Relaxed structures from a DFT study of MoCl4 adsorbed on Si-terminated Mo3Si(110)

They can include metastable forms and reference structures, such as a clean host or a free molecule. Learned potentials proposed many of the starting structures, and made any amorphous part.

A slab (Cl4Mo49Si24), relaxed in rev-vdW-DF2 with the first 32 atoms held:
77
Lattice="11.9807 0 0 -3.9936 11.2955 0 0 0 22.5" pbc="T T F"
Si 5.99 0 6
Si 9.984 1.412 6
Si 1.997 2.824 6
Si 5.99 4.236 6
Si -1.997 5.648 6
Si 1.997 7.06 6
Si 5.99 8.472 6
Si -1.997 9.884 6
Mo 0.499 0.706 6.865
Mo 3.494 0.706 6.865
Mo -0.499 3.53 6.865
Mo 8.486 3.53 6.865
Mo 4.493 6.354 6.865
Mo 7.488 6.354 6.865
Mo 0.499 9.178 6.865
Mo 3.494 9.178 6.865
Mo 7.987 0.706 7.729
Mo 5.99 2.118 7.729
Mo 3.994 3.53 7.729
Mo 1.997 4.942 7.729
Mo 0 6.354 7.729
Mo -1.997 7.766 7.729
Mo 7.987 9.178 7.729
Mo 5.99 10.589 7.729
Mo 1.498 2.118 8.594
Mo 10.483 2.118 8.594
Mo 6.489 4.942 8.594
Mo 9.485 4.942 8.594
Mo 2.496 7.766 8.594
Mo 5.491 7.766 8.594
Mo -1.498 10.589 8.594
Mo 1.498 10.589 8.594
Si 3.988 1.4 9.435
Si 8.005 2.832 9.436
Si -0.008 4.221 9.432
Si 4.002 5.663 9.432
Si 7.969 7.051 9.436
Si 0.005 8.484 9.435
Si 0.002 0.01 9.452
Si 3.991 9.874 9.453
Mo 9.457 0.605 10.337
Mo 6.564 0.774 10.291
Mo 5.421 3.452 10.31
Mo 2.553 3.614 10.321
Mo 1.441 6.269 10.321
Mo -1.427 6.432 10.31
Mo -2.571 9.109 10.291
Mo 6.518 9.279 10.336
Mo 2.004 0.714 11.151
Mo -0.004 2.12 11.175
Mo 9.987 3.539 11.163
Mo 7.987 4.941 11.155
Mo 5.988 6.344 11.163
Mo 3.998 7.764 11.175
Mo 1.99 9.17 11.151
Mo 0 10.589 11.155
Mo 7.519 2.198 12.044
Mo 8.455 7.686 12.045
Mo 4.442 2.065 12.114
Mo 0.461 4.882 12.109
Mo 3.533 5.002 12.109
Mo -0.448 7.818 12.114
Mo 4.453 10.439 12.263
Mo 7.527 10.742 12.264
Si 6.007 0.105 12.648
Si -2.014 9.779 12.649
Si 9.899 1.416 12.706
Si 2.036 2.881 12.7
Si 5.936 4.167 12.682
Si -1.942 5.716 12.682
Si 1.958 7.002 12.7
Si 6.075 8.469 12.704
Mo 5.993 10.587 14.431
Cl 3.646 10.11 14.7
Cl -3.644 11.074 14.7
Cl 9.606 1.56 15.151
Cl 6.37 8.327 15.163

A slab (Cl4Mo49Si24), relaxed in rev-vdW-DF2 with the first 32 atoms held:
77
Lattice="11.9807 0 0 -3.9936 11.2955 0 0 0 22.5" pbc="T T F"
Si 5.99 0 6
Si 9.984 1.412 6
Si 1.997 2.824 6
Si 5.99 4.236 6
Si -1.997 5.648 6
Si 1.997 7.06 6
Si 5.99 8.472 6
Si -1.997 9.884 6
Mo 0.499 0.706 6.865
Mo 3.494 0.706 6.865
Mo -0.499 3.53 6.865
Mo 8.486 3.53 6.865
Mo 4.493 6.354 6.865
Mo 7.488 6.354 6.865
Mo 0.499 9.178 6.865
Mo 3.494 9.178 6.865
Mo 7.987 0.706 7.729
Mo 5.99 2.118 7.729
Mo 3.994 3.53 7.729
Mo 1.997 4.942 7.729
Mo 0 6.354 7.729
Mo -1.997 7.766 7.729
Mo 7.987 9.178 7.729
Mo 5.99 10.589 7.729
Mo 1.498 2.118 8.594
Mo 10.483 2.118 8.594
Mo 6.489 4.942 8.594
Mo 9.485 4.942 8.594
Mo 2.496 7.766 8.594
Mo 5.491 7.766 8.594
Mo -1.498 10.589 8.594
Mo 1.498 10.589 8.594
Si -0.002 0.01 9.436
Si 3.98 1.393 9.411
Si -0.006 4.215 9.447
Si 7.983 7.054 9.424
Si 0.01 8.473 9.436
Si 3.976 9.871 9.448
Si 7.989 2.821 9.461
Si 3.991 5.649 9.461
Mo 9.4 0.639 10.322
Mo 6.525 0.794 10.327
Mo 5.455 3.479 10.271
Mo 2.567 3.592 10.327
Mo 1.462 6.252 10.322
Mo -1.436 6.434 10.322
Mo -2.559 9.088 10.317
Mo 6.545 9.262 10.322
Mo 1.975 0.684 11.148
Mo -0.014 10.562 11.148
Mo -0.008 2.103 11.174
Mo 9.979 3.523 11.173
Mo 8.009 4.965 11.151
Mo 6.005 6.383 11.151
Mo 3.988 7.759 11.173
Mo 1.985 9.165 11.174
Mo 4.404 1.993 12.038
Mo 0.46 4.837 12.099
Mo 8.448 7.712 12.116
Mo -0.457 7.812 12.121
Mo 4.407 10.518 12.099
Mo 7.518 10.644 12.121
Mo 7.548 2.217 12.206
Mo 3.567 5.03 12.206
Si 5.989 4.234 12.621
Si 5.982 0.005 12.749
Si 9.923 1.326 12.695
Si 2.005 2.818 12.749
Si -1.94 5.701 12.694
Si 1.937 6.973 12.695
Si 6.022 8.543 12.694
Si -2.045 9.816 12.693
Mo 4.88 2.665 14.278
Cl 7.324 2.654 14.73
Cl 4.053 4.964 14.731
Cl 5.302 0.279 14.989
Cl 2.49 2.265 14.988

A slab (Cl4Mo49Si24), relaxed in rev-vdW-DF2 with the first 32 atoms held:
77
Lattice="11.9807 0 0 -3.9936 11.2955 0 0 0 22.5" pbc="T T F"
Si 5.99 0 6
Si 9.984 1.412 6
Si 1.997 2.824 6
Si 5.99 4.236 6
Si -1.997 5.648 6
Si 1.997 7.06 6
Si 5.99 8.472 6
Si -1.997 9.884 6
Mo 0.499 0.706 6.865
Mo 3.494 0.706 6.865
Mo -0.499 3.53 6.865
Mo 8.486 3.53 6.865
Mo 4.493 6.354 6.865
Mo 7.488 6.354 6.865
Mo 0.499 9.178 6.865
Mo 3.494 9.178 6.865
Mo 7.987 0.706 7.729
Mo 5.99 2.118 7.729
Mo 3.994 3.53 7.729
Mo 1.997 4.942 7.729
Mo 0 6.354 7.729
Mo -1.997 7.766 7.729
Mo 7.987 9.178 7.729
Mo 5.99 10.589 7.729
Mo 1.498 2.118 8.594
Mo 10.483 2.118 8.594
Mo 6.489 4.942 8.594
Mo 9.485 4.942 8.594
Mo 2.496 7.766 8.594
Mo 5.491 7.766 8.594
Mo -1.498 10.589 8.594
Mo 1.498 10.589 8.594
Si 3.988 1.391 9.445
Si -0.005 4.229 9.427
Si 4.003 5.653 9.434
Si 7.973 7.051 9.445
Si -0.002 8.484 9.436
Si 3.985 9.867 9.425
Si 0.003 0.005 9.452
Si 7.987 2.823 9.46
Mo 9.444 0.646 10.285
Mo 6.564 0.766 10.329
Mo 5.455 3.426 10.314
Mo 2.555 3.614 10.318
Mo 1.433 6.268 10.318
Mo -1.443 6.441 10.322
Mo -2.579 9.112 10.326
Mo 6.534 9.271 10.315
Mo 9.997 3.558 11.149
Mo 1.991 0.699 11.17
Mo 0.015 2.135 11.152
Mo 7.982 4.939 11.169
Mo 5.98 6.342 11.159
Mo 3.978 7.745 11.152
Mo 1.973 9.158 11.155
Mo -0.006 10.578 11.171
Mo 4.445 2.021 12.084
Mo 0.457 4.888 12.112
Mo 3.533 4.992 12.116
Mo 8.407 7.694 12.106
Mo -0.468 7.821 12.122
Mo 4.407 10.468 12.095
Mo 7.562 2.221 12.202
Mo 7.567 10.706 12.199
Si 9.97 1.412 12.637
Si 2.049 2.882 12.688
Si 5.924 4.161 12.685
Si -1.964 5.718 12.695
Si 1.95 6.993 12.695
Si 6.009 8.503 12.684
Si -2.05 9.802 12.7
Si 5.991 0.007 12.753
Mo 4.761 11.25 14.348
Cl 7.982 2.261 14.727
Cl 7.269 11.161 14.695
Cl 2.261 10.933 14.955
Cl 5.009 9.242 15.55

A slab (Cl4Mo49Si24, net moment 1 μB), relaxed in rev-vdW-DF2 with the first 32 atoms held:
77
Lattice="11.9807 0 0 -3.9936 11.2955 0 0 0 22.5" pbc="T T F"
Si 5.99 0 6
Si 9.984 1.412 6
Si 1.997 2.824 6
Si 5.99 4.236 6
Si -1.997 5.648 6
Si 1.997 7.06 6
Si 5.99 8.472 6
Si -1.997 9.884 6
Mo 0.499 0.706 6.865
Mo 3.494 0.706 6.865
Mo -0.499 3.53 6.865
Mo 8.486 3.53 6.865
Mo 4.493 6.354 6.865
Mo 7.488 6.354 6.865
Mo 0.499 9.178 6.865
Mo 3.494 9.178 6.865
Mo 7.987 0.706 7.729
Mo 5.99 2.118 7.729
Mo 3.994 3.53 7.729
Mo 1.997 4.942 7.729
Mo 0 6.354 7.729
Mo -1.997 7.766 7.729
Mo 7.987 9.178 7.729
Mo 5.99 10.589 7.729
Mo 1.498 2.118 8.594
Mo 10.483 2.118 8.594
Mo 6.489 4.942 8.594
Mo 9.485 4.942 8.594
Mo 2.496 7.766 8.594
Mo 5.491 7.766 8.594
Mo -1.498 10.589 8.594
Mo 1.498 10.589 8.594
Si -0.001 0.012 9.427
Si -0.004 4.214 9.44
Si 7.991 7.065 9.406
Si 0.011 8.475 9.427
Si 3.974 9.873 9.44
Si 3.989 1.406 9.461
Si 7.982 2.833 9.455
Si 4.004 5.646 9.455
Mo 9.387 0.642 10.314
Mo 6.519 0.821 10.335
Mo 2.595 3.596 10.335
Mo 1.47 6.24 10.314
Mo -1.428 6.437 10.313
Mo -2.557 9.092 10.314
Mo 6.545 9.271 10.313
Mo 5.434 3.45 10.351
Mo 1.978 0.682 11.149
Mo -0.02 2.096 11.145
Mo 8.041 4.981 11.105
Mo 6.01 6.418 11.104
Mo 1.983 9.151 11.145
Mo -0.017 10.563 11.149
Mo 9.972 3.517 11.174
Mo 3.986 7.75 11.174
Mo 0.442 4.854 12.08
Mo 8.442 7.703 12.099
Mo -0.453 7.818 12.11
Mo 4.429 10.506 12.08
Mo 7.522 10.65 12.11
Mo 4.394 1.978 12.235
Mo 7.508 2.206 12.317
Mo 3.57 4.99 12.318
Si 1.971 2.855 12.644
Si 6.093 4.381 12.569
Si 2.035 11.282 12.644
Si 9.929 1.331 12.683
Si -1.95 5.708 12.691
Si 1.939 6.982 12.683
Si 6.032 8.536 12.691
Si -2.045 9.815 12.692
Mo 5.451 3.476 14.59
Cl 4.064 1.512 14.72
Cl 7.405 2.095 14.854
Cl 3.497 4.856 14.855
Cl 6.7 5.243 15.479

A slab (Cl4Mo49Si24), relaxed in rev-vdW-DF2 with the first 32 atoms held:
77
Lattice="11.9807 0 0 -3.9936 11.2955 0 0 0 22.5" pbc="T T F"
Si 5.99 0 6
Si 9.984 1.412 6
Si 1.997 2.824 6
Si 5.99 4.236 6
Si -1.997 5.648 6
Si 1.997 7.06 6
Si 5.99 8.472 6
Si -1.997 9.884 6
Mo 0.499 0.706 6.865
Mo 3.494 0.706 6.865
Mo -0.499 3.53 6.865
Mo 8.486 3.53 6.865
Mo 4.493 6.354 6.865
Mo 7.488 6.354 6.865
Mo 0.499 9.178 6.865
Mo 3.494 9.178 6.865
Mo 7.987 0.706 7.729
Mo 5.99 2.118 7.729
Mo 3.994 3.53 7.729
Mo 1.997 4.942 7.729
Mo 0 6.354 7.729
Mo -1.997 7.766 7.729
Mo 7.987 9.178 7.729
Mo 5.99 10.589 7.729
Mo 1.498 2.118 8.594
Mo 10.483 2.118 8.594
Mo 6.489 4.942 8.594
Mo 9.485 4.942 8.594
Mo 2.496 7.766 8.594
Mo 5.491 7.766 8.594
Mo -1.498 10.589 8.594
Mo 1.498 10.589 8.594
Si 0.022 0.012 9.446
Si 7.986 2.837 9.441
Si -0.006 4.225 9.441
Si 4.001 5.659 9.435
Si 7.987 7.052 9.438
Si 0.008 8.478 9.439
Si 3.979 9.88 9.433
Si 3.98 1.395 9.466
Mo 9.42 0.629 10.297
Mo 6.495 0.802 10.326
Mo 5.417 3.439 10.31
Mo 2.578 3.594 10.312
Mo 1.417 6.289 10.317
Mo -1.429 6.443 10.321
Mo -2.522 9.101 10.333
Mo 6.545 9.264 10.303
Mo 4.003 7.769 11.149
Mo 2.004 9.165 11.14
Mo 2.014 0.72 11.203
Mo -0.011 2.108 11.155
Mo 9.985 3.541 11.157
Mo 7.99 4.943 11.16
Mo 5.987 6.351 11.152
Mo 0.014 10.567 11.171
Mo 7.526 2.192 12.064
Mo 0.439 4.896 12.105
Mo 3.545 5.005 12.083
Mo 8.416 7.685 12.064
Mo 4.453 10.529 12.072
Mo 7.487 10.653 12.093
Mo -0.393 7.902 12.213
Mo 4.389 1.967 12.301
Si 9.918 1.362 12.677
Si 1.978 2.936 12.667
Si 5.936 4.157 12.677
Si -1.948 5.745 12.692
Si 1.983 6.985 12.68
Si 6.03 8.536 12.681
Si -2.171 9.835 12.723
Si 6.107 0.027 12.757
Mo -0.324 10.948 13.901
Cl -0.297 8.519 14.638
Cl 4.072 1.909 14.745
Cl 1.974 10.623 14.923
Cl -2.31 11.207 15.254
